Relaxed crystal structures

Ag2InGaO4 (P-3m1), relaxed in r2SCAN+rVV10:
{"group": "P-3m1", "cell": {"a": 3.113, "c": 12.559}, "sites": [["Ag", "2d", "1/3", "2/3", 0.2576], ["In", "1a", 0, 0, 0], ["Ga", "1b", 0, 0, 0.5], ["O", "2d", "1/3", "2/3", 0.0919], ["O", "2d", "1/3", "2/3", 0.424]]}

Ag2InGaO4 (P2/m), relaxed in r2SCAN+rVV10:
{"group": "P2/m", "cell": {"a": 5.421, "b": 3.112, "c": 6.506, "beta": 106.47}, "sites": [["In", "1a", 0, 0, 0], ["Ga", "1e", 0.5, 0.5, 0], ["Ag", "1g", 0.5, 0, 0.5], ["Ag", "1f", 0, 0.5, 0.5], ["O", "2m", 0.4081, 0, 0.1654], ["O", "2n", 0.8658, 0.5, 0.1674]]}
